Relaxed structures from a DFT study of an adlayer of Cp on Al-terminated Al3Ti(110)

They can include metastable forms and reference structures, such as a clean host or a free molecule. Learned potentials proposed many of the starting structures, and made any amorphous part.

A slab (Al88C50H50Ti24), relaxed in rev-vdW-DF2 with the first 64 atoms held:
212
Lattice="13.8447 0 0 -3.1364 13.4847 0 0 0 27.5" pbc="T T F"
Al 2.4 0.843 6
Al 9.322 0.843 6
Al 0.277 2.528 6
Al 7.2 2.528 6
Al 5.077 4.214 6
Al 11.999 4.214 6
Al 2.954 5.9 6
Al 9.877 5.9 6
Al 0.832 7.585 6
Al 7.754 7.585 6
Al -1.291 9.271 6
Al 5.631 9.271 6
Al 3.509 10.956 6
Al 10.431 10.956 6
Al 1.386 12.642 6
Al 8.309 12.642 6
Al 0 0 7.355
Ti 6.922 0 7.355
Al 4.8 1.686 7.355
Ti 11.722 1.686 7.355
Ti 2.677 3.371 7.355
Al 9.599 3.371 7.355
Al 0.554 5.057 7.355
Ti 7.477 5.057 7.355
Ti -1.568 6.742 7.355
Al 5.354 6.742 7.355
Ti 3.232 8.428 7.355
Al 10.154 8.428 7.355
Al 1.109 10.114 7.355
Ti 8.031 10.114 7.355
Ti -1.014 11.799 7.355
Al 5.909 11.799 7.355
Al 2.4 0.843 8.71
Al 9.322 0.843 8.71
Al 0.277 2.528 8.71
Al 7.2 2.528 8.71
Al 5.077 4.214 8.71
Al 11.999 4.214 8.71
Al 2.954 5.9 8.71
Al 9.877 5.9 8.71
Al 0.832 7.585 8.71
Al 7.754 7.585 8.71
Al -1.291 9.271 8.71
Al 5.631 9.271 8.71
Al 3.509 10.956 8.71
Al 10.431 10.956 8.71
Al 1.386 12.642 8.71
Al 8.309 12.642 8.71
Ti 0 0 10.066
Al 6.922 0 10.066
Ti 4.8 1.686 10.066
Al 11.722 1.686 10.066
Al 2.677 3.371 10.066
Ti 9.599 3.371 10.066
Ti 0.554 5.057 10.066
Al 7.477 5.057 10.066
Al -1.568 6.742 10.066
Ti 5.354 6.742 10.066
Al 3.232 8.428 10.066
Ti 10.154 8.428 10.066
Ti 1.109 10.114 10.066
Al 8.031 10.114 10.066
Al -1.014 11.799 10.066
Ti 5.909 11.799 10.066
Al 0.818 7.593 11.293
Al 1.396 12.664 11.28
Al 2.4 0.822 11.391
Al 9.331 0.84 11.437
Al 0.278 2.514 11.43
Al 7.202 2.533 11.378
Al 5.053 4.2 11.386
Al 11.985 4.217 11.393
Al 9.882 5.904 11.372
Al 5.633 9.29 11.4
Al 10.423 10.939 11.387
Al 3.525 10.981 11.412
Al 8.326 12.623 11.401
Al 2.933 5.914 11.486
Al 7.736 7.586 11.46
Al -1.303 9.261 11.487
Ti 6.953 0.026 12.692
Ti 11.725 1.65 12.748
Ti 2.659 3.357 12.697
Ti 7.435 5.039 12.732
Ti 3.204 8.45 12.716
Al 4.827 1.724 12.829
Ti 12.258 6.718 12.834
Ti -0.977 11.796 12.789
Al 0.51 4.987 12.94
Al 10.145 8.401 12.945
Ti 8.021 10.1 12.859
Al 5.916 11.819 12.923
Al 0.048 0.041 12.979
Al 9.549 3.288 12.965
Al 5.307 6.752 12.999
Al 1.087 10.085 12.985
Al 0.855 7.551 13.834
Al 1.539 12.648 13.797
Al 11.95 4.063 14.048
Al 9.751 5.802 13.996
Al 10.558 10.967 14.017
Al 2.507 0.915 14.067
Al 7.183 2.414 14.112
Al 4.954 4.275 14.094
Al 5.5 9.269 14.148
Al 3.45 10.928 14.123
Al 8.356 12.696 14.066
Al 9.329 0.787 14.34
Al 0.335 2.564 14.253
Al 7.681 7.488 14.303
Al 2.789 5.732 14.374
Al -1.144 9.348 14.44
H 7.889 9.946 14.893
H -1.52 6.787 15.047
C 8.597 10.744 15.311
H -0.391 12.139 15.286
H 4.744 2.612 15.37
C 11.669 5.976 15.457
H 7.415 4.077 15.616
H 10.243 9.306 15.839
C -0.336 13.154 15.759
H 5.051 0.181 15.934
H 3.142 7.383 15.926
C 9.86 10.323 15.935
H 4.673 12.127 15.909
C 6.798 3.256 16.044
C 5.301 3.383 15.96
C 10.349 6.22 16.01
H 1.419 1.632 16.102
H 9.082 2.238 16.139
C 12.181 4.795 16.11
H 9.878 7.203 16.06
H 6.326 8.03 16.06
C 4.336 11.107 16.087
H -0.604 4.537 16.178
H 0.453 6.795 16.18
C 8.09 11.806 16.164
H 7.073 12.197 16.152
C 0.601 2.359 16.271
C 2.712 6.438 16.326
H 0.27 8.701 16.254
C 5.259 10.005 16.341
C 4.086 0.025 16.421
C 9.123 1.174 16.433
C 7.26 7.527 16.369
H 6.931 0.569 16.479
C -0.687 9.201 16.514
H 6.331 10.172 16.452
H 12.816 0.844 16.626
H 6.239 5.531 16.597
C 3.108 10.777 16.72
H 2.233 11.422 16.75
H -2.348 12.907 16.733
C 1.325 6.619 16.808
C -1.312 13.199 16.856
C 7.894 0.577 16.983
C 13.394 1.67 17.032
H 1.963 4.033 16.977
C 11.176 4.334 17.01
C 10.086 5.185 16.953
H 0.329 11.171 17.036
C 6.858 6.291 17.059
C 10.052 11.097 17.11
C 1.145 3.355 17.206
H 11.969 7.369 17.228
C 4.552 9.081 17.164
C 8.998 11.987 17.241
C 4.819 3.277 17.299
H 8.335 9.316 17.318
C 3.239 9.525 17.348
H 11.124 1.358 17.438
C 7.08 3.141 17.447
C 7.958 8.305 17.414
C -1.486 8.356 17.44
C -0.326 10.368 17.35
C 10.119 0.965 17.484
H 9.175 5.122 17.54
C 3.449 6.049 17.541
H 3.77 3.149 17.559
H 11.274 3.463 17.648
H 4.524 5.924 17.594
H 4.968 8.173 17.595
C 3.837 0.308 17.741
H 10.883 10.965 17.797
H 8.078 3.186 17.881
H 2.452 8.998 17.887
C 2.439 0.117 18.01
H 8.861 12.69 18.056
C 5.895 3.157 18.183
C 1.266 6.373 18.151
C 5.039 13.48 18.194
C -0.503 2.194 18.294
C 0.488 3.239 18.402
C 7.291 6.33 18.357
C 9.553 0.262 18.518
H 4.58 0.653 18.457
C 2.59 6.03 18.608
C 7.992 7.574 18.569
C -0.85 10.22 18.602
C -1.584 8.976 18.652
H 0.363 6.4 18.759
H 4.344 12.898 18.8
H 1.952 0.271 18.972
H 12.664 1.895 19.097
H 7.124 5.566 19.115
H 5.821 3.068 19.267
H 0.673 3.836 19.295
H -0.731 10.921 19.427
H 6.914 13.438 19.438
H 8.447 7.891 19.508
H 11.731 8.586 19.521
H 2.862 5.804 19.64

A slab (Al88C50H50Ti24), relaxed in rev-vdW-DF2 with the first 64 atoms held:
212
Lattice="13.8447 0 0 -3.1364 13.4847 0 0 0 27.5" pbc="T T F"
Al 2.4 0.843 6
Al 9.322 0.843 6
Al 0.277 2.528 6
Al 7.2 2.528 6
Al 5.077 4.214 6
Al 11.999 4.214 6
Al 2.954 5.9 6
Al 9.877 5.9 6
Al 0.832 7.585 6
Al 7.754 7.585 6
Al -1.291 9.271 6
Al 5.631 9.271 6
Al 3.509 10.956 6
Al 10.431 10.956 6
Al 1.386 12.642 6
Al 8.309 12.642 6
Al 0 0 7.355
Ti 6.922 0 7.355
Al 4.8 1.686 7.355
Ti 11.722 1.686 7.355
Ti 2.677 3.371 7.355
Al 9.599 3.371 7.355
Al 0.554 5.057 7.355
Ti 7.477 5.057 7.355
Ti -1.568 6.742 7.355
Al 5.354 6.742 7.355
Ti 3.232 8.428 7.355
Al 10.154 8.428 7.355
Al 1.109 10.114 7.355
Ti 8.031 10.114 7.355
Ti -1.014 11.799 7.355
Al 5.909 11.799 7.355
Al 2.4 0.843 8.71
Al 9.322 0.843 8.71
Al 0.277 2.528 8.71
Al 7.2 2.528 8.71
Al 5.077 4.214 8.71
Al 11.999 4.214 8.71
Al 2.954 5.9 8.71
Al 9.877 5.9 8.71
Al 0.832 7.585 8.71
Al 7.754 7.585 8.71
Al -1.291 9.271 8.71
Al 5.631 9.271 8.71
Al 3.509 10.956 8.71
Al 10.431 10.956 8.71
Al 1.386 12.642 8.71
Al 8.309 12.642 8.71
Ti 0 0 10.066
Al 6.922 0 10.066
Ti 4.8 1.686 10.066
Al 11.722 1.686 10.066
Al 2.677 3.371 10.066
Ti 9.599 3.371 10.066
Ti 0.554 5.057 10.066
Al 7.477 5.057 10.066
Al -1.568 6.742 10.066
Ti 5.354 6.742 10.066
Al 3.232 8.428 10.066
Ti 10.154 8.428 10.066
Ti 1.109 10.114 10.066
Al 8.031 10.114 10.066
Al -1.014 11.799 10.066
Ti 5.909 11.799 10.066
Al 7.199 2.534 11.28
Al 1.398 12.64 11.29
Al 2.397 0.836 11.439
Al 9.323 0.85 11.433
Al 0.277 2.536 11.447
Al 12.005 4.223 11.378
Al 2.943 5.898 11.392
Al 9.884 5.918 11.359
Al 0.845 7.572 11.385
Al 5.634 9.277 11.376
Al 3.536 10.96 11.421
Al 10.418 10.952 11.397
Al 8.314 12.637 11.386
Al 5.067 4.191 11.466
Al 7.748 7.595 11.451
Al -1.302 9.25 11.463
Ti 6.914 0.043 12.703
Ti 11.724 1.67 12.718
Ti 2.665 3.349 12.747
Ti 7.464 5.028 12.727
Ti -0.988 11.794 12.726
Ti 3.254 8.394 12.815
Ti 8.007 10.151 12.843
Al 4.755 1.672 12.9
Al 9.595 3.342 12.879
Al 5.383 6.71 12.948
Ti 12.243 6.714 12.864
Al 5.885 11.854 12.912
Al 0.075 0.098 13.018
Al 0.542 5.009 12.963
Al 10.167 8.479 12.959
Al 1.087 10.054 12.952
Al 7.187 2.536 13.823
Al 1.42 12.617 13.839
Al 11.943 4.05 14.035
Al 2.979 5.773 14.036
Al 9.782 5.856 13.992
Al 0.783 7.547 14.024
Al 10.541 11.089 14.046
Al 8.313 12.763 14.026
Al 5.589 9.329 14.068
Al 3.471 11.018 14.141
Al 2.471 0.849 14.299
Al 9.308 0.885 14.28
Al 5.114 4.128 14.327
Al 7.724 7.547 14.254
Al 0.309 2.567 14.357
Al -1.242 9.45 14.368
H 3.568 8.466 14.824
H 7.828 10.063 14.891
C 2.906 7.645 15.275
C 8.456 10.912 15.328
H 11.839 7.512 15.508
H 5.147 2.195 15.721
C 11.533 6.495 15.691
H -0.739 12.36 15.726
H -0.372 5.404 15.842
H 8.678 2.494 15.906
C 12.387 5.38 15.855
C 1.654 8.042 15.916
H 1.35 9.085 15.853
H 10.146 9.576 15.921
H 6.241 7.895 16.03
C 9.743 10.588 15.951
H 4.586 12.09 15.974
H 1.868 13.331 15.952
C 10.215 6.119 16.1
H 4.501 6.262 16.081
C 3.476 6.63 16.132
C 4.237 11.064 16.141
H 6.845 12.305 16.108
H 6.779 0.608 16.222
C 5.077 3.187 16.21
C 7.872 11.945 16.159
C -0.43 13.32 16.18
C 8.877 1.467 16.269
H 2.829 3.277 16.299
C 11.571 4.281 16.281
C 7.241 7.52 16.302
H -0.505 8.316 16.323
C 5.224 9.981 16.314
H 6.293 10.195 16.262
H 1.327 1.979 16.397
C 10.254 4.75 16.449
H 6.673 5.33 16.392
H 9.433 6.829 16.36
C 0.376 2.55 16.453
C -1.09 9.232 16.51
H 11.935 3.301 16.572
H 0.588 10.77 16.632
C 0.987 13.439 16.592
C 7.715 0.711 16.765
H 12.858 0.776 16.77
C 3.761 3.358 16.847
H 9.413 4.174 16.822
C 7.144 6.175 16.884
C 1.523 7.293 17.127
C -0.227 10.258 17.135
C 3.213 10.834 17.11
C 9.893 11.419 17.097
C 13.252 1.703 17.173
H 7.114 3.212 17.242
H 1.283 4.504 17.179
C 2.613 6.451 17.247
C 8.767 12.218 17.224
C 6.037 3.327 17.321
C 7.909 8.323 17.343
H 8.084 9.394 17.316
H 2.357 11.485 17.275
C 1.973 0.107 17.421
C 9.844 1.416 17.364
H 10.807 1.908 17.36
C 0.607 3.679 17.377
C 4.732 9.163 17.367
H -2.234 13.479 17.53
H 11.039 8.106 17.55
C -2.039 8.875 17.601
H 5.239 8.296 17.79
C 3.51 9.678 17.831
H 10.74 11.38 17.775
C 4.19 0.357 17.901
H 0.715 7.406 17.851
C 8.015 0.198 18.001
H 8.569 12.929 18.02
H 2.825 5.777 18.07
C 7.732 6.174 18.121
C 3.932 3.602 18.179
C 2.849 0.441 18.416
H 5.099 0.623 18.438
C 9.328 0.648 18.378
C 12.993 2.249 18.401
C 8.212 7.505 18.402
C -0.615 10.468 18.428
C -0.109 3.484 18.524
C 5.348 3.585 18.472
H 2.897 9.249 18.621
H 4.243 13.03 18.598
C -1.729 9.594 18.72
H 7.829 5.315 18.785
H 3.136 3.742 18.911
H -0.164 11.178 19.12
H 12.323 1.846 19.162
H 9.825 0.405 19.318
H 8.723 7.812 19.315
H 2.582 0.715 19.437
H -0.131 4.147 19.389
H 5.785 3.741 19.459
H 11.612 9.515 19.684

A slab (Al88Ti24), relaxed in rev-vdW-DF2 with the first 64 atoms held:
112
Lattice="13.8447 0 0 -3.1364 13.4847 0 0 0 27.5" pbc="T T F"
Al 2.4 0.843 6
Al 9.322 0.843 6
Al 0.277 2.528 6
Al 7.2 2.528 6
Al 5.077 4.214 6
Al 11.999 4.214 6
Al 2.954 5.9 6
Al 9.877 5.9 6
Al 0.832 7.585 6
Al 7.754 7.585 6
Al -1.291 9.271 6
Al 5.631 9.271 6
Al 3.509 10.956 6
Al 10.431 10.956 6
Al 1.386 12.642 6
Al 8.309 12.642 6
Al 0 0 7.355
Ti 6.922 0 7.355
Al 4.8 1.686 7.355
Ti 11.722 1.686 7.355
Ti 2.677 3.371 7.355
Al 9.599 3.371 7.355
Al 0.554 5.057 7.355
Ti 7.477 5.057 7.355
Ti -1.568 6.742 7.355
Al 5.354 6.742 7.355
Ti 3.232 8.428 7.355
Al 10.154 8.428 7.355
Al 1.109 10.114 7.355
Ti 8.031 10.114 7.355
Ti -1.014 11.799 7.355
Al 5.909 11.799 7.355
Al 2.4 0.843 8.71
Al 9.322 0.843 8.71
Al 0.277 2.528 8.71
Al 7.2 2.528 8.71
Al 5.077 4.214 8.71
Al 11.999 4.214 8.71
Al 2.954 5.9 8.71
Al 9.877 5.9 8.71
Al 0.832 7.585 8.71
Al 7.754 7.585 8.71
Al -1.291 9.271 8.71
Al 5.631 9.271 8.71
Al 3.509 10.956 8.71
Al 10.431 10.956 8.71
Al 1.386 12.642 8.71
Al 8.309 12.642 8.71
Ti 0 0 10.066
Al 6.922 0 10.066
Ti 4.8 1.686 10.066
Al 11.722 1.686 10.066
Al 2.677 3.371 10.066
Ti 9.599 3.371 10.066
Ti 0.554 5.057 10.066
Al 7.477 5.057 10.066
Al -1.568 6.742 10.066
Ti 5.354 6.742 10.066
Al 3.232 8.428 10.066
Ti 10.154 8.428 10.066
Ti 1.109 10.114 10.066
Al 8.031 10.114 10.066
Al -1.014 11.799 10.066
Ti 5.909 11.799 10.066
Al 2.4 0.843 11.414
Al 9.322 0.842 11.414
Al 0.277 2.528 11.414
Al 7.199 2.528 11.414
Al 5.077 4.214 11.414
Al 12 4.215 11.414
Al 2.954 5.899 11.414
Al 9.877 5.901 11.414
Al 0.831 7.585 11.414
Al 7.754 7.585 11.415
Al -1.291 9.271 11.414
Al 5.631 9.271 11.414
Al 3.509 10.957 11.415
Al 10.431 10.956 11.414
Al 1.386 12.642 11.415
Al 8.309 12.642 11.414
Ti 6.923 0.001 12.783
Ti 11.723 1.686 12.782
Ti 2.677 3.372 12.782
Ti 7.477 5.057 12.782
Ti -1.569 6.742 12.782
Ti 3.231 8.428 12.782
Ti 8.031 10.114 12.782
Ti -1.014 11.799 12.782
Al 0 0 12.964
Al 4.799 1.686 12.964
Al 9.6 3.372 12.964
Al 0.554 5.057 12.965
Al 5.354 6.743 12.964
Al 10.154 8.428 12.965
Al 1.109 10.114 12.963
Al 5.909 11.799 12.964
Al 2.4 0.843 14.062
Al 9.323 0.843 14.062
Al 0.277 2.529 14.062
Al 7.2 2.529 14.062
Al 5.077 4.215 14.062
Al 11.999 4.214 14.063
Al 2.955 5.9 14.062
Al 9.877 5.899 14.063
Al 0.832 7.585 14.062
Al 7.755 7.585 14.062
Al -1.291 9.271 14.062
Al 5.631 9.271 14.062
Al 3.509 10.957 14.062
Al 10.431 10.957 14.062
Al 1.386 12.642 14.062
Al 8.309 12.642 14.062
